Relaxed structures from a DFT study of H at the coincidence interface of Mo(001) with TiN(001)

They can include metastable forms and reference structures, such as a clean host or a free molecule. Learned potentials proposed many of the starting structures, and made any amorphous part.

A periodic cell (1 H and 128 Mo atoms), relaxed in r2SCAN:
129
Lattice="12.6031 0 0 0 12.6031 0 0 0 12.6031" pbc="T T T"
Mo 0.001 3.148 0.004
Mo 3.152 3.148 0.005
Mo 6.302 3.147 0.004
Mo 9.455 3.147 0.003
Mo 0.002 6.298 0.002
Mo 3.152 6.298 0.003
Mo 6.302 6.295 0.003
Mo 9.455 6.295 0.002
Mo 0.003 9.447 0.003
Mo 3.151 9.447 0.004
Mo 6.298 9.439 0.011
Mo 9.459 9.439 0.011
Mo 0.003 12.599 0.003
Mo 3.15 12.599 0.003
Mo 6.299 12.6 0.006
Mo 9.458 12.6 0.006
Mo 1.577 1.571 1.579
Mo 4.726 1.572 1.579
Mo 7.878 1.569 1.58
Mo 11.03 1.572 1.579
Mo 1.577 4.721 1.577
Mo 4.727 4.721 1.578
Mo 7.878 4.72 1.578
Mo 11.029 4.721 1.578
Mo 1.577 7.872 1.578
Mo 4.726 7.87 1.578
Mo 7.878 7.868 1.579
Mo 11.032 7.871 1.578
Mo 1.577 11.023 1.579
Mo 4.727 11.023 1.579
Mo 7.878 11.02 1.585
Mo 11.03 11.023 1.579
Mo 0.002 3.147 3.153
Mo 3.152 3.147 3.153
Mo 6.303 3.145 3.153
Mo 9.453 3.145 3.153
Mo 0.001 6.297 3.153
Mo 3.152 6.297 3.153
Mo 6.302 6.295 3.153
Mo 9.454 6.294 3.153
Mo 0.002 9.448 3.153
Mo 3.151 9.447 3.153
Mo 6.301 9.445 3.153
Mo 9.455 9.445 3.153
Mo 0.002 12.599 3.153
Mo 3.151 12.599 3.153
Mo 6.302 12.598 3.153
Mo 9.454 12.598 3.153
Mo 1.577 1.571 4.727
Mo 4.726 1.572 4.727
Mo 7.878 1.569 4.726
Mo 11.03 1.571 4.727
Mo 1.576 4.721 4.729
Mo 4.727 4.72 4.728
Mo 7.878 4.72 4.728
Mo 11.029 4.72 4.728
Mo 1.577 7.872 4.728
Mo 4.725 7.87 4.728
Mo 7.878 7.868 4.726
Mo 11.031 7.87 4.728
Mo 1.577 11.023 4.727
Mo 4.727 11.023 4.726
Mo 7.878 11.02 4.721
Mo 11.03 11.022 4.727
Mo 0.001 3.148 6.301
Mo 3.152 3.148 6.301
Mo 6.301 3.147 6.302
Mo 9.455 3.147 6.302
Mo 0.002 6.298 6.303
Mo 3.151 6.298 6.303
Mo 6.302 6.295 6.303
Mo 9.454 6.295 6.303
Mo 0.002 9.447 6.302
Mo 3.151 9.447 6.302
Mo 6.298 9.439 6.295
Mo 9.459 9.439 6.295
Mo 0.003 12.599 6.303
Mo 3.15 12.599 6.303
Mo 6.299 12.6 6.3
Mo 9.458 12.601 6.3
Mo 7.878 10.988 7.815
Mo 1.576 1.573 7.878
Mo 4.719 1.58 7.874
Mo 7.878 1.581 7.868
Mo 11.037 1.579 7.874
Mo 1.577 4.724 7.879
Mo 4.727 4.724 7.878
Mo 7.878 4.719 7.879
Mo 11.029 4.723 7.878
Mo 1.577 7.874 7.879
Mo 4.726 7.872 7.878
Mo 7.878 7.864 7.878
Mo 11.03 7.871 7.878
Mo 1.576 11.024 7.878
Mo 4.723 11.022 7.875
Mo 11.033 11.021 7.875
Mo 6.238 0.031 9.455
Mo 9.518 0.03 9.454
Mo 0.003 3.15 9.454
Mo 3.15 3.15 9.454
Mo 6.302 3.154 9.455
Mo 9.455 3.154 9.454
Mo 0.002 6.299 9.454
Mo 3.152 6.298 9.455
Mo 6.303 6.299 9.455
Mo 9.453 6.299 9.454
Mo 0.004 9.45 9.454
Mo 3.15 9.45 9.455
Mo 6.292 9.437 9.454
Mo 9.465 9.437 9.454
H 7.878 11.811 9.454
Mo 0.009 12.602 9.454
Mo 3.144 12.601 9.455
Mo 1.577 1.573 11.031
Mo 4.719 1.58 11.035
Mo 7.878 1.582 11.041
Mo 11.038 1.579 11.035
Mo 1.577 4.724 11.03
Mo 4.727 4.723 11.03
Mo 7.878 4.72 11.03
Mo 11.03 4.723 11.031
Mo 1.577 7.874 11.03
Mo 4.726 7.872 11.031
Mo 7.878 7.865 11.031
Mo 11.031 7.871 11.031
Mo 1.577 11.024 11.031
Mo 4.724 11.021 11.034
Mo 11.033 11.021 11.034
Mo 7.878 10.989 11.093

A periodic cell (1 H and 127 Mo atoms), relaxed in r2SCAN:
128
Lattice="12.6031 0 0 0 12.6031 0 0 0 12.6031" pbc="T T T"
Mo 3.12 0.011 0.003
Mo 6.301 0.006 0.003
Mo 9.482 0.011 0.002
Mo 0 3.12 0.003
Mo 3.146 3.152 0.002
Mo 6.301 3.158 0.003
Mo 9.457 3.151 0.003
Mo 0 6.302 0.003
Mo 3.151 6.307 0.003
Mo 6.301 6.307 0.003
Mo 9.451 6.306 0.003
Mo 0 9.466 0.003
Mo 3.15 9.46 0.003
Mo 6.302 9.459 0.003
Mo 9.452 9.459 0.003
Mo 1.565 1.573 1.569
Mo 4.726 1.581 1.577
Mo 7.874 1.58 1.577
Mo 11.035 1.575 1.571
Mo 1.573 4.731 1.575
Mo 4.723 4.729 1.577
Mo 7.879 4.729 1.576
Mo 11.03 4.731 1.576
Mo 1.574 7.877 1.578
Mo 4.723 7.886 1.578
Mo 7.879 7.885 1.577
Mo 11.027 7.876 1.578
Mo 1.571 11.043 1.573
Mo 4.726 11.036 1.576
Mo 7.875 11.035 1.576
Mo 11.03 11.041 1.577
Mo -0.001 0.011 3.122
Mo 3.144 0.008 3.149
Mo 9.456 0.008 3.148
Mo 3.14 3.147 3.143
Mo 9.462 3.147 3.144
Mo 0 3.152 3.148
Mo 3.139 9.47 3.143
Mo 9.462 9.471 3.143
Mo 6.301 0.007 3.152
Mo 6.301 3.157 3.153
Mo 0 6.307 3.154
Mo 3.15 6.307 3.153
Mo 6.301 6.309 3.158
Mo 9.452 6.307 3.153
Mo -0.001 9.46 3.153
Mo 6.301 9.46 3.152
Mo 1.573 1.58 4.73
Mo 4.723 1.58 4.726
Mo 7.879 1.579 4.726
Mo 11.029 1.58 4.73
Mo 1.573 4.729 4.726
Mo 4.725 4.732 4.729
Mo 7.876 4.732 4.729
Mo 11.029 4.729 4.726
Mo 1.574 7.886 4.727
Mo 4.725 7.883 4.729
Mo 7.876 7.883 4.729
Mo 11.028 7.885 4.726
Mo 1.572 11.035 4.73
Mo 4.722 11.036 4.725
Mo 7.88 11.036 4.726
Mo 11.029 11.035 4.73
Mo -0.001 0.006 6.304
Mo 3.149 0.007 6.305
Mo 6.301 0.006 6.304
Mo 9.454 0.007 6.304
Mo 0 3.157 6.304
Mo 3.15 3.157 6.304
Mo 6.301 3.162 6.304
Mo 9.452 3.157 6.304
Mo 0 6.307 6.304
Mo 3.156 6.309 6.304
Mo 6.301 6.308 6.304
Mo 9.447 6.309 6.305
Mo -0.001 9.459 6.305
Mo 3.149 9.46 6.304
Mo 6.302 9.453 6.304
Mo 9.454 9.46 6.304
Mo 1.573 1.581 7.878
Mo 4.723 1.579 7.882
Mo 7.88 1.579 7.883
Mo 11.029 1.58 7.878
Mo 1.573 4.729 7.883
Mo 4.726 4.732 7.88
Mo 7.877 4.732 7.879
Mo 11.029 4.728 7.883
Mo 1.574 7.885 7.883
Mo 4.726 7.883 7.88
Mo 7.877 7.883 7.88
Mo 11.028 7.885 7.882
Mo 1.573 11.035 7.88
Mo 4.722 11.036 7.883
Mo 7.881 11.036 7.884
Mo 11.03 11.035 7.88
Mo 0.001 0.011 9.486
Mo 3.146 0.008 9.461
Mo 6.302 0.007 9.457
Mo 9.458 0.008 9.46
Mo 3.141 3.146 9.465
Mo 9.462 3.147 9.465
Mo 0 3.152 9.46
Mo 6.301 3.157 9.456
Mo 0 6.307 9.455
Mo 3.15 6.307 9.455
Mo 6.302 6.309 9.451
Mo 9.453 6.307 9.456
Mo -0.001 9.459 9.456
Mo 3.14 9.47 9.465
Mo 6.301 9.46 9.457
Mo 9.463 9.47 9.466
Mo 1.569 1.575 11.037
Mo 4.728 1.58 11.032
Mo 7.875 1.58 11.033
Mo 11.035 1.573 11.039
Mo 1.574 4.732 11.032
Mo 4.723 4.729 11.033
Mo 7.88 4.729 11.031
Mo 11.03 4.731 11.033
Mo 1.574 7.877 11.032
Mo 4.724 7.885 11.032
Mo 7.879 7.885 11.031
Mo 11.028 7.877 11.032
Mo 1.571 11.042 11.034
Mo 4.727 11.035 11.032
Mo 7.877 11.034 11.032
Mo 11.033 11.044 11.036
H 12.596 11.347 12.593

A periodic cell (1 H, 74 Mo, 36 N and 36 Ti atoms), relaxed in r2SCAN with the first 26 atoms held:
147
Lattice="6.3013 6.3013 0 -6.3013 6.3013 0 -0.3913 -0.3913 23.6406" pbc="T T T"
Ti 0.128 2.231 19.224
N -2.032 6.373 19.151
Ti 2.118 4.221 19.257
N -4.114 4.291 19.339
Ti 0.077 6.375 19.267
Ti -2.03 8.482 19.267
Ti 2.101 8.51 19.252
Ti 0.106 10.506 19.252
Ti -2.035 4.213 19.351
N 0.045 4.298 19.352
N 4.235 4.281 19.358
N 2.178 6.338 19.358
Ti -4.191 6.37 19.351
Ti 4.269 6.372 19.354
N 0.043 8.448 19.354
N -4.107 8.45 19.352
N 0.029 0.049 19.465
N -2.054 2.132 19.465
Mo -3.588 4.816 21.495
Mo -0.289 4.812 21.5
Mo 2.977 5.08 21.509
Mo -3.592 8.115 21.5
Mo -0.277 8.128 21.508
Mo -0.518 1.585 21.584
Mo 3.044 7.966 21.555
Mo -0.438 11.449 21.555
Mo 0.069 2.171 0.987
Mo -3.087 5.317 0.975
Mo 0.056 5.321 0.969
Mo 3.195 5.297 0.977
Mo -3.081 8.458 0.971
Mo 0.05 8.452 0.971
Mo 3.191 8.468 0.992
Mo 0.065 11.596 0.991
Mo -1.519 3.743 2.522
Mo 1.635 3.736 2.514
Mo -4.66 6.883 2.52
Mo -1.516 6.886 2.504
Mo 1.626 6.883 2.522
Mo -1.518 10.028 2.52
Mo 1.632 10.034 2.53
Mo 4.782 6.883 2.57
Mo 0.06 2.161 4.11
Mo -3.092 5.31 4.127
Mo 0.058 5.318 4.123
Mo 3.207 5.307 4.128
Mo -3.084 8.46 4.123
Mo 0.058 8.459 4.134
Mo 3.2 8.461 4.133
Mo 0.059 11.601 4.13
Mo -1.523 3.741 5.661
Mo 1.644 3.743 5.661
Mo -4.66 6.875 5.658
Mo -1.517 6.882 5.684
Mo 1.639 6.881 5.693
Mo 4.774 6.875 5.678
Mo -1.517 10.039 5.686
Mo 1.636 10.036 5.694
Mo 0.052 2.162 7.177
Mo -3.087 5.309 7.275
Mo 0.067 5.342 7.28
Mo 3.21 5.306 7.276
Mo -3.049 8.461 7.271
Mo 0.058 8.457 7.26
Mo 3.173 8.459 7.279
Mo 0.067 11.577 7.274
Mo -1.397 3.625 8.733
Mo 1.514 3.601 8.737
Mo -4.789 7.014 8.716
Mo 4.911 6.999 8.739
Mo -1.604 10.135 8.846
Mo -1.603 6.789 8.854
Mo 1.732 6.784 8.867
Mo 1.73 10.131 8.862
Mo 0.083 8.459 10.012
H -4.489 8.1 10.365
Mo -0.103 2.174 10.579
Mo 0.065 5.683 10.627
Mo 2.86 8.459 10.601
Mo 0.06 11.222 10.633
Mo -2.548 8.487 10.716
Mo -2.181 4.404 10.998
Mo 2.311 4.381 10.995
Mo -4.008 6.243 11.003
Mo 4.13 6.218 11.004
Ti 0.06 8.466 12.57
N 0.061 6.347 12.832
N 2.173 8.46 12.843
N 0.046 2.157 12.896
N -2.042 8.464 12.858
N 0.057 10.577 12.852
Ti 0.053 0.112 12.981
Ti -1.999 2.16 12.978
Ti 2.096 2.161 12.994
Ti -4.203 4.204 13.001
Ti 0.059 4.205 12.976
N -2.047 4.266 13.023
N 2.161 4.262 13.026
N -4.142 6.363 13.024
Ti -1.978 6.413 13.005
Ti 2.102 6.419 13.002
N 4.254 6.359 13.035
Ti -1.981 10.516 13.022
Ti -4.15 6.363 15.047
N -2.044 6.36 15.046
Ti 0.063 6.385 15.048
Ti -2.016 8.465 15.04
N 0.062 8.463 15.032
N -2.054 2.161 15.09
Ti 0.057 2.163 15.119
N -4.14 4.264 15.07
Ti -2.042 4.255 15.051
N 0.055 4.273 15.075
Ti 2.151 4.256 15.065
N 4.259 4.265 15.078
N -6.245 6.352 15.091
N 2.162 6.363 15.069
Ti 4.261 6.367 15.073
N -4.132 8.461 15.079
Ti 2.132 8.465 15.076
Ti 0.062 10.539 15.076
Ti 0.04 0.058 17.247
Ti -2.048 2.143 17.248
N 0.056 2.161 17.191
N -2.044 4.25 17.209
Ti -4.126 4.279 17.183
Ti 0.038 4.283 17.199
N 2.158 4.263 17.185
Ti 4.259 4.289 17.2
N -4.155 6.361 17.208
Ti -2.05 6.355 17.186
N 0.065 6.365 17.182
Ti 2.183 6.364 17.199
N 4.262 6.367 17.229
Ti -4.123 8.443 17.196
Ti 0.047 8.45 17.201
N -2.039 8.471 17.182
N 2.159 8.464 17.184
N 0.059 10.563 17.186
Mo -1.912 6.493 22.944
Mo 1.241 3.345 22.988
Mo -1.909 3.367 23.025
Mo -5.038 6.496 23.024
Mo 1.222 6.497 22.986
Mo -1.907 9.628 22.985
Mo 1.232 9.636 22.997
Mo 4.384 6.487 23.174

A periodic cell (1 H, 74 Mo, 36 N and 36 Ti atoms), relaxed in r2SCAN with the first 26 atoms held:
147
Lattice="6.3013 6.3013 0 -6.3013 6.3013 0 -0.3913 -0.3913 23.6406" pbc="T T T"
Ti 0.128 2.231 19.224
N -2.032 6.373 19.151
Ti 2.118 4.221 19.257
N -4.114 4.291 19.339
Ti 0.077 6.375 19.267
Ti -2.03 8.482 19.267
Ti 2.101 8.51 19.252
Ti 0.106 10.506 19.252
Ti -2.035 4.213 19.351
N 0.045 4.298 19.352
N 4.235 4.281 19.358
N 2.178 6.338 19.358
Ti -4.191 6.37 19.351
Ti 4.269 6.372 19.354
N 0.043 8.448 19.354
N -4.107 8.45 19.352
N 0.029 0.049 19.465
N -2.054 2.132 19.465
Mo -3.588 4.816 21.495
Mo -0.289 4.812 21.5
Mo 2.977 5.08 21.509
Mo -3.592 8.115 21.5
Mo -0.277 8.128 21.508
Mo -0.518 1.585 21.584
Mo 3.044 7.966 21.555
Mo -0.438 11.449 21.555
Mo 0.066 2.172 0.987
Mo -3.089 5.319 0.975
Mo 0.053 5.322 0.969
Mo 3.193 5.297 0.977
Mo -3.083 8.46 0.971
Mo 0.046 8.453 0.971
Mo 3.189 8.47 0.992
Mo 0.063 11.597 0.992
Mo -1.523 3.744 2.52
Mo 1.631 3.738 2.515
Mo -4.665 6.884 2.522
Mo -1.52 6.887 2.505
Mo 1.621 6.884 2.52
Mo -1.523 10.03 2.522
Mo 1.627 10.035 2.53
Mo 4.778 6.885 2.57
Mo 0.054 2.164 4.11
Mo -3.097 5.311 4.127
Mo 0.053 5.321 4.122
Mo 3.202 5.31 4.128
Mo -3.09 8.462 4.125
Mo 0.051 8.462 4.134
Mo 3.195 8.462 4.131
Mo 0.054 11.604 4.133
Mo -1.531 3.745 5.659
Mo 1.637 3.745 5.66
Mo -4.668 6.879 5.66
Mo -1.526 6.885 5.689
Mo 1.63 6.884 5.685
Mo 4.767 6.877 5.68
Mo -1.526 10.043 5.694
Mo 1.627 10.039 5.69
Mo 0.062 2.161 7.178
Mo -3.098 5.315 7.275
Mo 0.047 5.348 7.275
Mo 3.203 5.31 7.276
Mo -3.06 8.464 7.279
Mo 0.049 8.462 7.26
Mo 3.162 8.463 7.27
Mo 0.047 11.583 7.281
Mo -1.396 3.61 8.718
Mo 1.506 3.625 8.737
Mo -4.786 6.999 8.732
Mo 4.9 7.024 8.741
Mo 1.718 6.788 8.845
Mo 1.72 10.136 8.848
Mo -1.612 6.795 8.868
Mo -1.619 10.138 8.869
Mo 0.039 8.473 10.014
H -1.698 2.507 10.355
Mo 0.217 2.139 10.579
Mo 0.06 5.711 10.643
Mo -2.748 8.465 10.601
Mo 0.055 11.249 10.618
Mo 2.655 8.44 10.721
Mo -2.18 4.371 11.003
Mo 2.288 4.409 10.998
Mo -4.009 6.211 10.998
Mo 4.105 6.246 11
Ti 0.06 8.46 12.574
N 0.057 6.347 12.837
N -2.057 8.462 12.824
N 0.054 10.578 12.846
N 0.064 2.157 12.896
N 2.159 8.458 12.874
Ti 0.057 0.113 12.973
Ti -1.982 2.162 12.992
Ti 2.112 2.162 12.98
Ti -4.207 4.209 13.017
Ti 0.063 4.205 12.985
N -2.043 4.259 13.024
N 2.165 4.265 13.031
N -4.139 6.357 13.022
Ti -1.984 6.417 12.99
Ti 2.1 6.409 13.024
N 4.258 6.363 13.03
Ti -1.983 10.507 12.999
Ti -2.039 4.254 15.048
N -2.045 6.359 15.041
Ti 0.057 6.386 15.049
Ti -2.015 8.465 15.049
N 0.057 8.464 15.03
N -2.053 2.16 15.092
Ti 0.059 2.161 15.119
N -4.141 4.263 15.075
N 0.059 4.272 15.077
Ti 2.158 4.255 15.072
N 4.26 4.265 15.068
N -6.242 6.352 15.088
Ti -4.147 6.363 15.051
N 2.162 6.362 15.078
Ti 4.267 6.366 15.065
N -4.13 8.459 15.077
Ti 2.132 8.464 15.065
Ti 0.056 10.538 15.073
Ti 0.041 0.057 17.248
Ti -2.046 2.143 17.246
N 0.057 2.16 17.191
N -2.044 4.25 17.207
Ti -4.125 4.279 17.183
Ti 0.038 4.282 17.198
N 2.159 4.262 17.187
Ti 4.261 4.287 17.2
N -4.155 6.361 17.208
Ti -2.049 6.356 17.186
N 0.065 6.365 17.183
Ti 2.185 6.363 17.199
N 4.263 6.366 17.226
Ti -4.123 8.442 17.199
Ti 0.045 8.45 17.201
N -2.04 8.47 17.181
N 2.158 8.463 17.184
N 0.059 10.563 17.184
Mo -1.914 6.493 22.944
Mo 1.24 3.345 22.988
Mo -1.91 3.368 23.025
Mo -5.039 6.496 23.024
Mo 1.221 6.498 22.986
Mo -1.908 9.628 22.986
Mo 1.231 9.636 22.997
Mo 4.383 6.487 23.174

A periodic cell (1 H, 74 Mo, 36 N and 36 Ti atoms), relaxed in r2SCAN with the first 26 atoms held:
147
Lattice="6.3013 6.3013 0 -6.3013 6.3013 0 -0.3913 -0.3913 23.6406" pbc="T T T"
Ti 0.128 2.231 19.224
N -2.032 6.373 19.151
Ti 2.118 4.221 19.257
N -4.114 4.291 19.339
Ti 0.077 6.375 19.267
Ti -2.03 8.482 19.267
Ti 2.101 8.51 19.252
Ti 0.106 10.506 19.252
Ti -2.035 4.213 19.351
N 0.045 4.298 19.352
N 4.235 4.281 19.358
N 2.178 6.338 19.358
Ti -4.191 6.37 19.351
Ti 4.269 6.372 19.354
N 0.043 8.448 19.354
N -4.107 8.45 19.352
N 0.029 0.049 19.465
N -2.054 2.132 19.465
Mo -3.588 4.816 21.495
Mo -0.289 4.812 21.5
Mo 2.977 5.08 21.509
Mo -3.592 8.115 21.5
Mo -0.277 8.128 21.508
Mo -0.518 1.585 21.584
Mo 3.044 7.966 21.555
Mo -0.438 11.449 21.555
Mo 0.073 2.171 0.984
Mo -3.084 5.319 0.972
Mo 0.058 5.322 0.967
Mo 3.198 5.298 0.973
Mo -3.077 8.46 0.968
Mo 0.052 8.454 0.968
Mo 3.195 8.471 0.989
Mo 0.068 11.597 0.988
Mo -1.514 3.746 2.517
Mo 1.639 3.738 2.509
Mo -4.656 6.885 2.519
Mo -1.512 6.888 2.498
Mo 1.63 6.887 2.515
Mo -1.514 10.031 2.517
Mo 1.637 10.037 2.526
Mo 4.787 6.886 2.566
Mo 0.065 2.165 4.106
Mo -3.088 5.312 4.122
Mo 0.062 5.32 4.119
Mo 3.213 5.31 4.12
Mo -3.08 8.462 4.119
Mo 0.062 8.463 4.127
Mo 3.206 8.464 4.127
Mo 0.064 11.606 4.128
Mo 1.651 3.748 5.649
Mo -1.518 3.747 5.656
Mo -4.656 6.878 5.656
Mo -1.512 6.887 5.673
Mo 1.645 6.89 5.675
Mo 4.783 6.88 5.671
Mo -1.51 10.042 5.684
Mo 1.642 10.042 5.689
Mo 0.059 2.154 7.175
Mo 0.066 8.461 7.247
Mo -3.087 5.315 7.275
Mo 0.061 5.348 7.26
Mo 3.227 5.322 7.256
Mo -3.046 8.467 7.265
Mo 3.19 8.479 7.266
Mo 0.066 11.575 7.278
Mo -1.376 3.623 8.737
Mo 1.542 3.581 8.703
Mo -4.779 7.012 8.731
Mo 4.907 7.007 8.739
Mo -1.613 6.809 8.831
Mo 1.737 6.848 8.818
Mo -1.598 10.127 8.859
Mo 1.732 10.128 8.863
H 1.303 5.206 9.68
Mo 0.066 8.479 10.031
Mo 0.052 2.125 10.544
Mo 2.853 8.464 10.618
Mo 0.06 11.266 10.603
Mo -2.692 8.468 10.653
Mo -0.022 5.889 10.794
Mo -2.154 4.409 10.999
Mo 2.298 4.367 11.026
Mo -4.01 6.23 10.993
Mo 4.123 6.224 11.005
Ti 0.054 8.464 12.611
N 2.176 8.461 12.846
N 0.055 10.581 12.849
N 0.052 2.154 12.89
N 0.048 6.362 12.885
N -2.06 8.46 12.852
Ti 0.055 0.11 12.976
Ti -1.991 2.16 12.974
Ti 2.099 2.16 12.988
Ti -4.205 4.198 13.002
Ti 0.062 4.201 12.997
N -2.048 4.259 13.026
N 2.159 4.261 13.044
N -4.145 6.358 13.021
Ti -2.01 6.422 13.022
Ti 2.109 6.421 13.014
N 4.255 6.358 13.034
Ti -1.984 10.503 13.008
Ti 0.055 6.386 15.037
N 0.058 8.466 15.029
N -2.055 2.159 15.09
Ti 0.054 2.163 15.123
N -4.143 4.263 15.07
Ti -2.044 4.251 15.052
N 0.054 4.272 15.084
Ti 2.154 4.256 15.068
N 4.258 4.266 15.077
N -6.246 6.352 15.09
Ti -4.157 6.36 15.055
N -2.05 6.359 15.056
N 2.16 6.364 15.076
Ti 4.266 6.364 15.07
N -4.135 8.459 15.08
Ti -2.02 8.47 15.058
Ti 2.135 8.466 15.074
Ti 0.057 10.539 15.078
Ti 0.039 0.056 17.248
Ti -2.048 2.143 17.249
N 0.055 2.16 17.192
N -2.045 4.249 17.209
Ti -4.127 4.278 17.183
Ti 0.037 4.283 17.2
N 2.158 4.263 17.188
Ti 4.258 4.289 17.204
N -4.157 6.361 17.211
Ti -2.052 6.355 17.189
N 0.065 6.365 17.183
Ti 2.185 6.364 17.204
N 4.262 6.367 17.229
Ti -4.125 8.443 17.199
Ti 0.046 8.45 17.202
N -2.041 8.47 17.185
N 2.158 8.463 17.186
N 0.058 10.563 17.185
Mo -1.91 6.494 22.941
Mo 1.244 3.345 22.985
Mo -1.907 3.368 23.023
Mo -5.036 6.497 23.023
Mo 1.224 6.498 22.983
Mo -1.905 9.628 22.984
Mo 1.234 9.637 22.994
Mo 4.386 6.488 23.172

A periodic cell (1 H, 74 Mo, 36 N and 36 Ti atoms), relaxed in r2SCAN with the first 26 atoms held:
147
Lattice="6.3013 6.3013 0 -6.3013 6.3013 0 -0.3913 -0.3913 23.6406" pbc="T T T"
Ti 0.128 2.231 19.224
N -2.032 6.373 19.151
Ti 2.118 4.221 19.257
N -4.114 4.291 19.339
Ti 0.077 6.375 19.267
Ti -2.03 8.482 19.267
Ti 2.101 8.51 19.252
Ti 0.106 10.506 19.252
Ti -2.035 4.213 19.351
N 0.045 4.298 19.352
N 4.235 4.281 19.358
N 2.178 6.338 19.358
Ti -4.191 6.37 19.351
Ti 4.269 6.372 19.354
N 0.043 8.448 19.354
N -4.107 8.45 19.352
N 0.029 0.049 19.465
N -2.054 2.132 19.465
Mo -3.588 4.816 21.495
Mo -0.289 4.812 21.5
Mo 2.977 5.08 21.509
Mo -3.592 8.115 21.5
Mo -0.277 8.128 21.508
Mo -0.518 1.585 21.584
Mo 3.044 7.966 21.555
Mo -0.438 11.449 21.555
Mo 0.07 2.172 0.987
Mo -3.086 5.319 0.975
Mo 0.056 5.322 0.969
Mo 3.196 5.298 0.977
Mo -3.08 8.46 0.972
Mo 0.05 8.454 0.971
Mo 3.192 8.47 0.992
Mo 0.066 11.597 0.992
Mo -1.518 3.746 2.521
Mo 1.635 3.738 2.514
Mo -4.66 6.885 2.522
Mo -1.516 6.889 2.504
Mo 1.626 6.886 2.521
Mo -1.519 10.03 2.522
Mo 1.633 10.036 2.53
Mo 4.782 6.886 2.571
Mo 0.059 2.165 4.11
Mo -3.092 5.313 4.128
Mo 0.058 5.321 4.122
Mo 3.207 5.31 4.128
Mo -3.085 8.463 4.125
Mo 0.057 8.464 4.135
Mo 3.2 8.464 4.132
Mo 0.059 11.604 4.133
Mo -1.525 3.747 5.661
Mo 1.643 3.748 5.66
Mo -4.662 6.88 5.661
Mo -1.52 6.889 5.685
Mo 1.638 6.888 5.687
Mo 4.774 6.878 5.678
Mo -1.52 10.043 5.694
Mo 1.635 10.041 5.696
Mo 0.059 2.154 7.173
Mo -3.091 5.316 7.277
Mo 3.209 5.311 7.275
Mo 0.058 5.36 7.268
Mo -3.059 8.471 7.278
Mo 0.056 8.465 7.26
Mo 3.175 8.47 7.275
Mo 0.059 11.579 7.281
Mo -1.383 3.619 8.725
Mo 1.497 3.62 8.73
Mo -4.778 7.011 8.733
Mo 4.899 7.013 8.74
Mo 1.734 6.8 8.848
Mo -1.614 6.803 8.855
Mo -1.616 10.132 8.87
Mo 1.734 10.134 8.866
Mo 0.064 8.487 10.01
H 0.027 3.887 10.174
Mo 0.061 1.992 10.591
Mo -2.728 8.469 10.62
Mo 2.837 8.464 10.626
Mo 0.06 11.268 10.597
Mo 0.067 5.857 10.719
Mo -2.15 4.404 10.998
Mo 2.27 4.414 11
Mo -3.997 6.221 10.998
Mo 4.115 6.227 11.005
Ti 0.063 8.465 12.573
N -2.057 8.464 12.829
N 2.177 8.461 12.847
N 0.058 10.576 12.842
N 0.056 2.147 12.899
N 0.061 6.362 12.858
Ti 0.058 0.101 12.979
Ti -1.989 2.157 12.979
Ti 2.105 2.16 12.979
Ti -4.197 4.2 12.999
Ti 0.061 4.196 12.999
N -2.039 4.262 13.02
N 2.159 4.262 13.028
N -4.138 6.355 13.022
Ti -1.99 6.426 13.006
Ti 2.113 6.424 13.022
N 4.257 6.356 13.035
Ti -1.986 10.504 12.998
Ti -2.039 4.252 15.046
N -2.044 6.36 15.047
Ti 0.061 6.388 15.041
Ti -2.017 8.468 15.049
N 0.06 8.465 15.03
N -2.052 2.158 15.09
Ti 0.059 2.159 15.119
N -4.139 4.263 15.068
N 0.057 4.272 15.081
Ti 2.155 4.253 15.066
N 4.26 4.264 15.069
N -6.242 6.349 15.091
Ti -4.148 6.36 15.052
N 2.163 6.362 15.077
Ti 4.266 6.362 15.072
N -4.131 8.458 15.076
Ti 2.136 8.467 15.075
Ti 0.059 10.536 15.076
Ti 0.041 0.056 17.248
Ti -2.046 2.143 17.247
N 0.057 2.159 17.191
N -2.044 4.249 17.207
Ti -4.125 4.279 17.182
Ti 0.039 4.282 17.195
N 2.16 4.261 17.185
Ti 4.261 4.288 17.201
N -4.155 6.36 17.209
Ti -2.049 6.355 17.186
N 0.066 6.365 17.182
Ti 2.185 6.362 17.199
N 4.263 6.366 17.228
Ti -4.123 8.442 17.198
N -2.039 8.47 17.182
Ti 0.046 8.451 17.201
N 2.16 8.463 17.185
N 0.06 10.563 17.184
Mo -1.912 6.494 22.944
Mo 1.242 3.345 22.988
Mo -1.909 3.368 23.025
Mo -5.038 6.497 23.024
Mo 1.223 6.498 22.986
Mo -1.906 9.629 22.986
Mo 1.233 9.637 22.997
Mo 4.384 6.487 23.174
